Relaxed surfaces of Ba2YInSe5 (Cmc21)

Miller indices refer to the conventional cell with roughly a = 4.3 Å, b = 18.9 Å, c = 13.4 Å. A slab's termination, or an adsorbate's site, needn't be the most stable one. Unless it was free, the lattice is the bulk crystal's, which may come from another functional.

A (010) slab (8 Ba, 4 In, 20 Se and 4 Y atoms), relaxed in r2SCAN:
36
Lattice="4.288 0 0 0 13.4339 0 0 0 34.9739" pbc="T T F"
Se 0 1.071 7.972
In 0 3.34 8.97
Se 2.144 4.922 9.049
Ba 2.144 0.085 10.187
Ba 2.144 8.486 10.736
Se 0 10.885 10.707
Se 0 2.567 11.634
Y 2.144 4.49 11.996
Se 0 6.43 11.98
Y 0 11.253 13.47
Se 2.144 13.102 13.502
Se 2.144 9.264 13.959
Se 2.144 4.311 14.783
Ba 0 1.797 14.949
Ba 0 6.715 15.282
In 2.144 10.163 16.525
Se 0 11.667 16.497
Se 2.144 1.16 17.383
Se 2.144 7.876 17.59
In 2.144 3.446 18.449
Se 0 4.95 18.477
Ba 0 13.432 19.692
Ba 0 8.514 20.025
Se 2.144 11.028 20.191
Se 2.144 2.547 21.014
Y 0 4.536 21.504
Se 2.144 6.385 21.472
Y 2.144 11.207 22.978
Se 0 13.147 22.994
Se 0 9.284 23.34
Ba 2.144 1.769 24.238
Se 0 4.168 24.266
Ba 2.144 6.802 24.787
Se 2.144 11.639 25.925
In 0 10.057 26.004
Se 0 7.788 27.002

A (021) slab (8 Ba, 4 In, 20 Se and 4 Y atoms), relaxed in r2SCAN with the first 16 atoms held:
36
Lattice="4.288 0 0 2.144 16.4558 0 0 0 31.2751" pbc="T T F"
Ba 4.288 0.012 13.034
Se 4.288 13.912 13.05
Ba 4.288 8.396 13.255
Se 4.288 4.587 14.051
Y 2.144 12.366 14.106
In 2.144 3.388 14.972
Se 2.144 0.896 15.383
Se 4.288 10.996 15.616
Se 2.144 7.53 15.659
Se 2.144 14.448 16.36
Y 4.288 6.02 16.765
In 4.288 13.181 17.184
Se 2.144 4.139 17.555
Ba 4.288 1.288 17.943
Ba 2.144 9.681 18.176
Se 4.288 7.407 19.152
Se 4.288 2.17 8.133
Se 4.288 9.677 8.494
Y 2.144 0.704 9.111
Se 2.144 15.125 9.655
In 2.144 8.921 9.789
Ba 4.288 12.757 10.125
Ba 4.288 4.191 10.58
Se 2.144 6.773 11.182
Se 2.144 2.004 11.547
Se 2.144 10.676 11.882
Se 4.288 11.888 19.336
Se 4.288 15.844 19.502
Se 4.288 2.744 20.912
Ba 2.144 5.286 20.932
Ba 2.144 13.795 20.896
Se 2.144 10.082 21.603
Y 2.144 0.925 21.824
In 4.288 8.594 21.914
Se 4.288 6.414 23.049
Se 2.144 16.06 23.021

A (113) slab (16 Ba, 8 In, 40 Se and 8 Y atoms), relaxed in r2SCAN with the first 33 atoms held:
72
Lattice="9.7428 0 0 2.8309 18.3831 0 0 0 27.8988" pbc="T T F"
Se 2.06 3.146 11.966
Ba 1.235 6.638 11.965
Y 2.019 0.196 12.206
Se 2.21 9.756 12.172
In 8.275 10.956 12.157
Se 8.246 4.712 12.33
Se 5.795 11.98 12.348
Ba 2.449 13.049 12.314
Y 4.893 9.163 12.446
Se 4.348 15.789 12.451
Se 4.451 6.363 12.701
Se 7.861 8.416 12.664
Ba 7.565 15.073 12.775
Se 7.532 18.346 12.816
Ba 5.406 3.185 13.035
Se 9.352 12.45 13.885
In 8.379 0.03 14.014
Se 10.681 15.89 14.501
Se 1.117 0.29 15.022
Ba 10.034 3.783 15.022
Se 1.267 6.901 15.228
In 7.332 8.101 15.214
Y 3.906 15.724 15.262
Se 7.303 1.856 15.387
Se 4.851 9.125 15.405
Ba 11.249 10.194 15.371
Y 3.949 6.308 15.503
Se 3.404 12.933 15.508
Se 6.917 5.56 15.72
Se 3.507 3.508 15.758
Ba 6.621 12.217 15.832
Se 6.589 15.491 15.872
Ba 4.462 0.329 16.092
Se 9.866 3.067 8.312
In 10.332 5.563 8.335
Se 3.055 5.842 8.757
Se 9.102 7.61 8.886
Ba 2.148 9.604 9.034
Se 3.198 12.677 8.996
Se 6.755 14.572 8.992
Se 2.593 0.23 9.345
Y 2.96 3.002 9.378
In 9.079 13.666 9.439
Ba 3.73 15.882 9.372
Se 8.728 11.153 9.473
Se 5.662 2.957 9.645
Se 5.284 9.215 9.577
Y 5.744 11.914 9.589
Ba 8.569 18.191 9.875
Ba 6.329 6.162 10.059
Se 10.403 15.426 10.557
In 9.274 2.877 10.924
Se 8.835 0.346 11.315
Se 8.397 9.625 16.892
In 10.222 15.521 17.213
Se 9.736 13.079 17.564
Se 3.045 15.826 17.988
Se 10.136 3.986 18.23
Y 2.833 12.804 18.186
Ba 8.976 0.985 18.31
Se 3.846 6.265 18.352
Y 3.1 3.349 18.453
In 6.428 5.271 18.495
Ba 10.308 7.251 18.461
Se 2.344 10.117 18.477
Se 9.077 17.377 18.463
Se 2.53 0.647 18.717
Ba 5.436 9.276 18.831
Se 5.925 2.82 18.87
Se 5.492 12.61 18.91
Ba 6.224 15.816 19.027
Se 7.484 7.011 19.96
